Relaxed point defects in TaPd2 (Immm)

Each is one defect in a periodic cell, named by the atoms that it adds and removes. Nearby atoms may have rearranged, and its site needn't be the most stable one. Unless it was free, the lattice is the bulk crystal's, which may come from another functional.

One Ta vacancy (Pd32Ta15), relaxed in r2SCAN:
47
Lattice="-5.7631 7.6606 0 -5.7631 -7.6606 0 5.7631 0 8.4474" pbc="T T T"
Ta -5.763 -3.771 0
Ta -2.882 -3.83 0
Ta -8.847 0 0
Ta -5.763 0 0
Ta -2.679 0 0
Ta -5.763 3.771 0
Ta -2.882 3.83 0
Pd -4.358 -5.747 1.381
Pd -7.236 -1.861 1.379
Pd -4.29 -1.861 1.379
Pd -1.405 -1.914 1.381
Pd -7.236 1.861 1.379
Pd -4.29 1.861 1.379
Pd -1.405 1.914 1.381
Pd -4.358 5.747 1.381
Pd -5.763 -3.8 2.823
Pd -2.882 -3.83 2.818
Pd -8.682 0 2.832
Pd -5.763 0 2.824
Pd -2.844 0 2.832
Pd -5.763 3.8 2.823
Pd -2.882 3.83 2.818
Pd 0 0 2.86
Ta -4.324 -5.742 4.218
Ta -1.439 -5.742 4.23
Ta -4.324 -1.919 4.23
Ta -1.439 -1.919 4.218
Ta -4.324 1.919 4.23
Ta -1.439 1.919 4.218
Ta -4.324 5.742 4.218
Ta -1.439 5.742 4.23
Pd -2.882 -3.83 5.63
Pd 0 -3.8 5.625
Pd -5.763 0 5.587
Pd -2.919 0 5.615
Pd 0 0 5.623
Pd 2.919 0 5.615
Pd -2.882 3.83 5.63
Pd 0 3.8 5.625
Pd -1.405 -5.747 7.067
Pd -4.358 -1.914 7.067
Pd -1.473 -1.861 7.068
Pd 1.473 -1.861 7.068
Pd -4.358 1.914 7.067
Pd -1.473 1.861 7.068
Pd 1.473 1.861 7.068
Pd -1.405 5.747 7.067
